Relaxed structures: Pm-3m Ba3SnO(100) on P4/mbm Nb3Si2(100)

4 cells of Ba3SnO(100) on 5 of Nb3Si2(100), with [011] along [01-1]; the film is strained by +1.7% and −2.3% in the plane and +0.4% along its normal. The learned potential PET-MAD placed the film on the substrate, for up to three pairs of terminations. DFT then relaxed up to 6 Å on each side of the interface, with the rest of the substrate held and the rest of the film rigid, and the same atoms of each slab alone.

The interface (36 Ba, 60 Nb, 12 O, 40 Si and 12 Sn atoms), relaxed in r2SCAN+rVV10:
160
Lattice="3.4974 6.7197 0 -13.9897 6.7197 0 0 0 43.2" pbc="T T F"
Si -3.495 2.486 7.463
Si 0.002 2.486 7.463
Si -10.49 9.206 7.463
Si -6.993 9.206 7.463
Si -3.495 9.206 7.463
Nb -8.742 4.305 8.017
Nb -5.245 4.305 8.017
Nb -1.747 4.305 8.017
Nb 1.75 4.305 8.017
Nb -8.742 11.025 8.017
Nb -1.749 1.18 8.91
Nb -12.241 7.9 8.91
Nb -8.744 7.9 8.91
Nb -5.246 7.9 8.91
Nb -1.749 7.9 8.91
Si -10.491 5.9 9.031
Si -6.993 5.9 9.031
Si -3.496 5.9 9.031
Si 0.002 5.9 9.031
Si -10.491 12.62 9.031
Nb -6.993 3.363 10.021
Nb -3.496 3.364 10.021
Nb 0.002 3.363 10.021
Nb -10.491 10.083 10.021
Nb -6.993 10.083 10.021
Si -0.001 0.83 10.834
Si -10.493 7.55 10.834
Si -6.996 7.55 10.834
Si -3.499 7.55 10.834
Si -0.001 7.55 10.834
Nb -8.744 5.587 11.188
Nb -5.246 5.587 11.188
Nb -1.749 5.587 11.188
Nb 1.748 5.587 11.188
Nb -8.744 12.307 11.188
Nb -1.749 2.194 12.218
Nb -12.241 8.914 12.218
Nb -8.744 8.914 12.218
Nb -5.247 8.914 12.218
Nb -1.749 8.914 12.218
Si -6.995 4.215 12.498
Si -3.497 4.215 12.498
Si 0 4.215 12.498
Si -10.492 10.934 12.498
Si -6.995 10.934 12.498
Nb 0 0 13.353
Nb -10.492 6.72 13.353
Nb -6.995 6.72 13.353
Nb -3.497 6.72 13.353
Nb 0 6.72 13.353
Si -3.497 2.505 14.207
Si 0 2.505 14.207
Si -10.492 9.225 14.207
Si -6.995 9.225 14.207
Si -3.497 9.225 14.207
Nb -8.744 4.514 14.506
Nb -5.246 4.514 14.506
Nb -1.749 4.514 14.506
Nb 1.749 4.514 14.506
Nb -8.744 11.233 14.506
Nb -1.744 1.136 15.525
Nb -5.254 7.847 15.508
Nb -1.749 7.847 15.506
Nb -12.232 7.865 15.567
Nb -8.753 7.868 15.569
Si -6.989 5.87 15.84
Si -3.507 5.856 15.834
Si -10.503 5.882 15.897
Si 0.01 5.866 15.857
Si -10.485 12.577 15.899
Nb -6.994 3.367 16.69
Nb -3.486 3.362 16.703
Nb 0.01 3.373 16.733
Nb -7.009 10.092 16.741
Nb -10.501 10.088 16.848
Si -3.525 7.555 17.488
Si 0.024 7.564 17.549
Si 0.022 0.89 17.561
Si -6.98 7.558 17.55
Si -10.486 7.55 17.686
Nb -5.258 5.549 17.814
Nb -8.692 5.561 17.839
Nb -1.771 5.613 17.822
Nb 1.748 5.617 17.898
Nb -8.735 12.315 17.898
Nb -5.228 8.949 18.686
Nb -1.761 8.938 18.659
Nb -1.77 2.256 18.79
Nb -12.256 9.004 18.851
Nb -8.68 8.984 18.867
Si -0.067 4.282 19.248
Si -6.994 4.093 19.344
Si -3.499 4.23 19.256
Si -6.933 10.936 19.359
Si -10.525 11.056 19.48
Nb -3.37 6.771 19.927
Nb -0.336 0.199 20.009
Nb -7.064 6.57 19.991
Nb -0.324 6.906 20.094
Nb -9.735 6.7 20.211
Sn -10.277 9.254 21.516
Ba -12.079 5.83 21.813
Ba -6.051 8.964 21.935
Ba -4.829 3.498 21.974
Sn -1.628 1.446 22.136
Ba 0.845 4.53 22.098
Sn -8.087 5.396 22.373
Sn -2.542 6.698 22.526
Ba -9.003 7.859 24.595
Ba -5.45 6.007 24.747
Ba -12.721 8.932 24.724
Ba -0.187 7.466 24.85
O -6.356 8.514 24.845
O -4.647 3.398 24.908
Ba -2.045 4.126 24.892
O 0.657 4.843 24.922
O -11.759 6.584 24.918
Ba -3.618 9.25 24.973
Ba -6.91 11.087 25.021
Ba -10.772 12.337 24.981
Sn -1.115 1.632 27.583
Ba -4.614 3.312 27.582
Sn -8.11 4.992 27.583
Ba 0.632 4.992 27.582
Ba -11.609 6.672 27.582
Sn -2.863 6.672 27.583
Ba -6.363 8.352 27.582
Sn -9.858 10.032 27.583
O -4.615 3.313 30.312
Ba -1.991 4.15 30.312
O 0.631 4.993 30.312
Ba -5.489 5.833 30.311
O -11.61 6.673 30.312
Ba -8.986 7.51 30.312
Ba -0.243 7.513 30.311
O -6.364 8.353 30.312
Ba -12.484 9.193 30.311
Ba -3.74 9.19 30.312
Ba -7.238 10.873 30.311
Ba -10.735 12.55 30.312
Ba -4.617 3.307 33.053
Ba 0.629 4.987 33.053
Ba -11.612 6.666 33.053
Ba -6.366 8.347 33.053
Sn -1.119 1.629 33.231
Sn -8.114 4.989 33.231
Sn -2.868 6.669 33.231
Sn -9.863 10.029 33.231
O -4.614 3.305 35.606
O 0.632 4.985 35.606
O -11.609 6.665 35.606
O -6.363 8.345 35.606
Ba -2.003 4.149 35.737
Ba -8.998 7.509 35.737
Ba -3.752 9.189 35.737
Ba -10.746 12.549 35.737
Ba -5.497 5.83 35.841
Ba -0.251 7.51 35.841
Ba -12.492 9.19 35.841
Ba -7.245 10.87 35.841

The strained slab of Pm-3m Ba3SnO(100) alone (36 Ba, 12 O and 12 Sn atoms), relaxed in r2SCAN+rVV10:
60
Lattice="3.4974 6.7197 0 -13.9897 6.7197 0 0 0 28" pbc="T T F"
Ba -4.588 3.314 7.128
Ba 0.658 4.994 7.128
Ba -11.583 6.675 7.128
Ba -6.336 8.354 7.128
Sn -1.09 1.635 7.629
Sn -8.085 4.994 7.629
Sn -2.839 6.675 7.629
Sn -9.834 10.034 7.629
O -4.587 3.314 9.881
O 0.659 4.994 9.881
O -11.582 6.674 9.881
O -6.336 8.354 9.882
Ba -1.964 4.155 9.959
Ba -5.461 5.834 9.953
Ba -8.958 7.514 9.958
Ba -0.215 7.514 9.954
Ba -12.456 9.194 9.954
Ba -3.713 9.194 9.959
Ba -7.21 10.875 9.953
Ba -10.708 12.554 9.958
Sn -1.087 1.634 12.691
Ba -4.587 3.314 12.69
Sn -8.082 4.994 12.691
Ba 0.659 4.994 12.69
Ba -11.582 6.674 12.69
Sn -2.836 6.674 12.691
Ba -6.335 8.354 12.69
Sn -9.83 10.034 12.691
O -4.587 3.314 15.42
Ba -1.963 4.152 15.421
O 0.659 4.994 15.42
Ba -5.461 5.835 15.42
O -11.582 6.674 15.42
Ba -8.958 7.512 15.421
Ba -0.215 7.515 15.42
O -6.336 8.354 15.42
Ba -12.456 9.194 15.42
Ba -3.712 9.192 15.421
Ba -7.21 10.874 15.42
Ba -10.707 12.552 15.421
Ba -4.59 3.308 18.162
Ba 0.657 4.988 18.162
Ba -11.584 6.668 18.162
Ba -6.338 8.348 18.162
Sn -1.091 1.631 18.34
Sn -8.086 4.991 18.34
Sn -2.84 6.67 18.34
Sn -9.835 10.03 18.34
O -4.587 3.307 20.715
O 0.66 4.987 20.715
O -11.582 6.667 20.715
O -6.335 8.347 20.715
Ba -1.975 4.151 20.845
Ba -8.97 7.511 20.845
Ba -3.724 9.191 20.845
Ba -10.719 12.551 20.845
Ba -5.469 5.832 20.949
Ba -0.223 7.512 20.949
Ba -12.464 9.192 20.949
Ba -7.218 10.872 20.949

The interface (36 Ba, 60 Nb, 12 O, 40 Si and 12 Sn atoms), relaxed in r2SCAN+rVV10:
160
Lattice="3.4974 6.7197 0 -13.9897 6.7197 0 0 0 43.2" pbc="T T F"
Nb -1.749 1.27 7.619
Nb -12.242 7.99 7.619
Nb -8.744 7.99 7.619
Nb -5.247 7.99 7.619
Nb -1.749 7.99 7.619
Si -10.494 5.93 7.659
Si -6.996 5.93 7.659
Si -3.499 5.93 7.659
Si -0.001 5.93 7.659
Si -10.494 12.65 7.659
Nb -6.997 3.372 8.52
Nb -3.499 3.372 8.52
Nb -0.002 3.372 8.52
Nb -10.494 10.092 8.52
Nb -6.997 10.092 8.52
Si -0.001 0.862 9.422
Si -10.493 7.582 9.422
Si -6.996 7.582 9.422
Si -3.499 7.582 9.422
Si -0.001 7.582 9.422
Nb -8.744 5.603 9.751
Nb -5.246 5.603 9.751
Nb -1.749 5.603 9.751
Nb 1.749 5.603 9.751
Nb -8.744 12.323 9.751
Nb -1.749 2.197 10.767
Nb -12.242 8.917 10.767
Nb -8.744 8.917 10.767
Nb -5.247 8.917 10.767
Nb -1.749 8.917 10.767
Si -6.996 4.182 11.024
Si -3.498 4.182 11.024
Si -0.001 4.182 11.024
Si -10.493 10.902 11.024
Si -6.996 10.902 11.024
Nb -10.494 6.71 11.9
Nb -6.997 6.71 11.9
Nb -3.499 6.71 11.9
Nb -0.002 6.71 11.9
Nb -10.494 13.43 11.9
Si -3.497 2.505 12.741
Si 0 2.505 12.741
Si -10.492 9.225 12.741
Si -6.995 9.225 12.741
Si -3.497 9.225 12.741
Nb -8.744 4.514 13.04
Nb -5.246 4.514 13.04
Nb -1.749 4.514 13.04
Nb 1.749 4.514 13.04
Nb -8.744 11.233 13.04
Nb -1.749 1.154 14.092
Nb -12.241 7.874 14.092
Nb -8.744 7.874 14.092
Nb -5.246 7.874 14.092
Nb -1.749 7.874 14.092
Si -10.492 5.865 14.391
Si -6.995 5.865 14.391
Si -3.497 5.865 14.391
Si 0 5.865 14.391
Si -10.492 12.585 14.391
Nb -3.518 3.349 15.244
Nb 0.013 3.344 15.23
Nb -10.491 10.07 15.238
Nb -6.979 10.073 15.252
Nb -3.499 10.057 15.279
Si 0.03 0.82 16.13
Si -10.488 7.538 16.116
Si -6.974 7.545 16.128
Si -0.01 7.554 16.108
Si -3.508 7.537 16.164
Nb -5.252 5.539 16.396
Nb -8.731 5.559 16.395
Nb -1.751 5.554 16.383
Nb 1.745 5.578 16.36
Nb -8.744 12.274 16.371
Nb -1.723 2.232 17.334
Nb -8.739 8.986 17.335
Nb -12.216 8.932 17.445
Nb -5.252 8.925 17.5
Nb -1.742 8.913 17.453
Si -3.496 4.212 17.744
Si 0.022 4.207 17.693
Si -10.528 10.962 17.718
Si -6.979 4.192 17.814
Si -6.988 10.953 17.757
Nb 0.04 6.691 18.614
Nb -0.029 0.054 18.708
Nb -10.535 6.741 18.654
Nb -7.054 6.736 18.655
Nb -3.487 6.673 18.735
Si -3.346 2.505 19.384
Si -0.074 2.562 19.437
Nb -1.686 4.603 19.55
Si -10.329 9.266 19.458
Si -7.121 9.276 19.499
Nb -8.85 11.422 19.512
Nb -8.736 4.667 19.609
Nb 1.723 4.653 19.555
Si -3.508 9.184 19.604
Nb -5.203 4.506 19.663
Sn -9.038 7.225 21.145
Ba -5.628 7.26 21.746
Ba -1.193 8.014 21.734
Sn -10.801 12.615 21.694
Ba -12.235 8.698 21.781
Sn -7.333 3.672 21.987
Sn -3.028 4.993 21.951
Ba -7.562 11.062 22.188
Ba 0.259 5.294 23.847
Ba -1.632 2.09 24.432
Ba -5.058 3.97 24.52
Ba -8.444 5.866 24.485
O -0.546 7.913 24.525
O 1.188 2.897 24.55
Ba -10.296 10.477 24.726
O -5.836 6.511 24.751
Ba -3.079 7.136 24.846
O -7.587 11.395 24.759
Ba -12.179 7.072 24.887
Ba -6.396 9.01 24.927
Ba 1.16 2.984 27.348
Sn -2.335 4.664 27.349
Ba -5.835 6.344 27.348
Sn 2.911 6.344 27.349
Sn -9.33 8.024 27.349
Ba -0.589 8.024 27.348
Sn -4.084 9.704 27.349
Ba -7.584 11.384 27.348
Ba -1.463 2.142 30.079
O 1.159 2.985 30.078
Ba -4.961 3.825 30.078
Ba -8.458 5.502 30.079
Ba 0.285 5.505 30.078
O -5.836 6.345 30.078
Ba -11.956 7.185 30.078
Ba -3.212 7.182 30.079
O -0.59 8.024 30.078
Ba -6.71 8.865 30.078
Ba -10.207 10.542 30.079
O -7.584 11.384 30.078
Ba 1.157 2.978 32.82
Ba -5.838 6.338 32.82
Ba -0.592 8.018 32.82
Ba -7.587 11.378 32.82
Sn -2.34 4.661 32.998
Sn 2.906 6.341 32.998
Sn -9.335 8.021 32.998
Sn -4.088 9.7 32.998
O 1.16 2.977 35.373
O -5.835 6.337 35.373
O -0.589 8.017 35.373
O -7.584 11.377 35.373
Ba -1.475 2.141 35.503
Ba -8.47 5.501 35.503
Ba -3.223 7.181 35.503
Ba -10.218 10.541 35.503
Ba -4.969 3.822 35.607
Ba 0.278 5.502 35.607
Ba -11.963 7.182 35.607
Ba -6.717 8.862 35.607

The interface (36 Ba, 60 Nb, 12 O, 40 Si and 12 Sn atoms), relaxed in r2SCAN+rVV10:
160
Lattice="3.4974 6.7197 0 -13.9897 6.7197 0 0 0 43.2" pbc="T T F"
Si -3.495 2.486 7.162
Si 0.002 2.486 7.162
Si -10.49 9.206 7.162
Si -6.993 9.206 7.162
Si -3.495 9.206 7.162
Nb -8.742 4.305 7.715
Nb -5.245 4.305 7.715
Nb -1.747 4.305 7.715
Nb 1.75 4.305 7.715
Nb -8.742 11.025 7.715
Nb -1.749 1.18 8.608
Nb -12.241 7.9 8.608
Nb -8.744 7.9 8.608
Nb -5.246 7.9 8.608
Nb -1.749 7.9 8.608
Si -10.491 5.9 8.73
Si -6.993 5.9 8.73
Si -3.496 5.9 8.73
Si 0.002 5.9 8.73
Si -10.491 12.62 8.73
Nb -6.993 3.363 9.72
Nb -3.496 3.364 9.72
Nb 0.002 3.363 9.72
Nb -10.491 10.083 9.72
Nb -6.993 10.083 9.72
Si -0.001 0.83 10.533
Si -10.493 7.55 10.533
Si -6.996 7.55 10.533
Si -3.499 7.55 10.533
Si -0.001 7.55 10.533
Nb -8.744 5.587 10.886
Nb -5.246 5.587 10.886
Nb -1.749 5.587 10.886
Nb 1.748 5.587 10.886
Nb -8.744 12.307 10.886
Nb -1.749 2.194 11.916
Nb -12.241 8.914 11.916
Nb -8.744 8.914 11.916
Nb -5.247 8.914 11.916
Nb -1.749 8.914 11.916
Si -6.995 4.215 12.196
Si -3.497 4.215 12.196
Si 0 4.215 12.196
Si -10.492 10.934 12.196
Si -6.995 10.934 12.196
Nb 0 0 13.051
Nb -10.492 6.72 13.051
Nb -6.995 6.72 13.051
Nb -3.497 6.72 13.051
Nb 0 6.72 13.051
Si -3.497 2.505 13.906
Si 0 2.505 13.906
Si -10.492 9.225 13.906
Si -6.995 9.225 13.906
Si -3.497 9.225 13.906
Nb -8.744 4.514 14.205
Nb -5.246 4.514 14.205
Nb -1.749 4.514 14.205
Nb 1.749 4.514 14.205
Nb -8.744 11.233 14.205
Nb -1.738 1.13 15.231
Nb -12.258 7.848 15.237
Nb -8.749 7.85 15.223
Nb -5.24 7.86 15.21
Nb -1.743 7.864 15.223
Si -6.989 5.859 15.539
Si -0.004 5.848 15.579
Si -10.495 5.862 15.565
Si -3.482 5.873 15.563
Si -10.49 12.579 15.58
Nb -6.968 3.376 16.436
Nb -10.523 10.061 16.419
Nb -6.986 10.094 16.422
Nb -0.034 3.343 16.476
Nb -3.492 3.4 16.467
Si -6.965 7.556 17.201
Si -3.488 7.58 17.25
Si 0.006 7.607 17.207
Si -0.01 0.826 17.309
Si -10.531 7.543 17.26
Nb -5.238 5.612 17.497
Nb -8.725 5.563 17.589
Nb -1.736 5.624 17.583
Nb 1.726 5.585 17.623
Nb -8.76 12.287 17.59
Nb -8.721 8.978 18.321
Nb -5.262 8.967 18.411
Nb -1.737 8.981 18.447
Nb -1.769 2.27 18.492
Nb -12.253 8.899 18.536
Si -10.526 10.832 18.954
Si -6.853 4.242 19.073
Si -0.046 4.203 19.095
Si -3.541 4.367 19.121
Si -7.017 10.935 19.112
Nb 0.21 6.809 19.596
Nb -10.059 6.766 19.715
Nb -7.237 6.808 19.673
Nb -10.377 13.235 19.797
Nb -3.689 7.193 19.872
O -8.639 6.725 21.352
Ba -8.91 9.655 21.546
Ba 1.706 4.165 21.69
Ba -5.006 10.57 21.668
O -10.184 12.573 21.708
Ba -1.771 5.599 21.805
O -3.667 7.764 21.763
Ba -4.652 2.924 21.949
Ba -1.187 1.26 22.515
Ba -11.386 6.526 22.452
Ba -6.018 6.98 22.536
O -2.326 3.4 22.605
Sn -7.033 10.09 24.832
Ba -3.456 8.383 24.911
Ba -1.894 3.601 25.028
Ba -8.784 6.752 25.041
Sn -0.022 6.792 25.037
Ba -10.552 11.752 24.987
Sn -12.278 8.501 25.09
Sn -5.39 4.998 25.166
Ba -0.941 0.872 27.691
Ba -4.438 2.549 27.692
O -1.815 3.391 27.692
Ba -7.935 4.232 27.691
Ba 0.809 4.229 27.692
Ba -11.432 5.909 27.692
Ba -2.689 5.911 27.691
O -8.81 6.751 27.692
Ba -6.186 7.589 27.692
O -3.564 8.431 27.692
Ba -9.684 9.271 27.691
O -10.559 11.791 27.692
Ba -1.815 3.391 30.422
Sn -5.31 5.071 30.423
Ba -8.81 6.751 30.422
Sn -0.064 6.751 30.423
Sn -12.305 8.431 30.423
Ba -3.563 8.431 30.422
Sn -7.059 10.111 30.423
Ba -10.558 11.79 30.422
Ba -0.938 0.879 33.143
Ba -4.439 2.555 33.127
Ba -7.933 4.239 33.143
Ba 0.807 4.235 33.127
Ba -11.434 5.915 33.127
Ba -2.687 5.918 33.143
Ba -6.187 7.595 33.127
Ba -9.681 9.278 33.143
O -1.821 3.394 33.287
O -8.815 6.754 33.287
O -3.569 8.434 33.287
O -10.564 11.794 33.287
Sn -5.313 5.075 35.572
Sn -0.067 6.755 35.572
Sn -12.308 8.435 35.572
Sn -7.062 10.115 35.572
Ba -1.822 3.392 36.042
Ba -8.817 6.751 36.042
Ba -3.571 8.431 36.042
Ba -10.566 11.791 36.042

The strained slab of Pm-3m Ba3SnO(100) alone (36 Ba, 12 O and 12 Sn atoms), relaxed in r2SCAN+rVV10:
60
Lattice="3.4974 6.7197 0 -13.9897 6.7197 0 0 0 28" pbc="T T F"
Ba -0.968 0.896 6.964
Ba -7.964 4.252 6.965
Ba -2.707 5.93 6.965
Ba -9.703 9.287 6.964
Ba -4.464 2.575 7.19
Ba 0.792 4.252 7.189
Ba -11.462 5.932 7.19
Ba -6.205 7.608 7.188
O -1.836 3.411 7.293
O -8.83 6.771 7.293
O -3.584 8.451 7.293
O -10.579 11.811 7.293
Sn -5.332 5.092 9.744
Sn -0.086 6.772 9.743
Sn -12.327 8.452 9.744
Sn -7.081 10.132 9.742
Ba -1.835 3.413 9.857
Ba -8.831 6.772 9.857
Ba -3.584 8.451 9.858
Ba -10.578 11.812 9.858
Ba -0.958 0.895 12.594
Ba -4.454 2.572 12.595
O -1.832 3.414 12.595
Ba -7.952 4.255 12.594
Ba 0.792 4.252 12.595
Ba -11.449 5.932 12.595
Ba -2.706 5.934 12.594
O -8.827 6.774 12.595
Ba -6.203 7.612 12.595
O -3.581 8.454 12.595
Ba -9.701 9.294 12.594
O -10.576 11.814 12.595
Ba -1.832 3.414 15.325
Sn -5.327 5.094 15.326
Ba -8.826 6.774 15.325
Sn -0.081 6.774 15.326
Sn -12.322 8.454 15.326
Ba -3.58 8.454 15.325
Sn -7.075 10.134 15.326
Ba -10.575 11.813 15.325
Ba -0.955 0.902 18.045
Ba -4.456 2.578 18.03
Ba -7.95 4.261 18.045
Ba 0.79 4.258 18.03
Ba -11.451 5.938 18.03
Ba -2.703 5.941 18.045
Ba -6.204 7.618 18.03
Ba -9.698 9.301 18.045
O -1.837 3.417 18.19
O -8.832 6.777 18.19
O -3.586 8.457 18.19
O -10.581 11.817 18.19
Sn -5.33 5.098 20.475
Sn -0.084 6.778 20.475
Sn -12.325 8.458 20.475
Sn -7.079 10.138 20.475
Ba -1.839 3.415 20.945
Ba -8.834 6.774 20.945
Ba -3.588 8.454 20.945
Ba -10.583 11.814 20.945
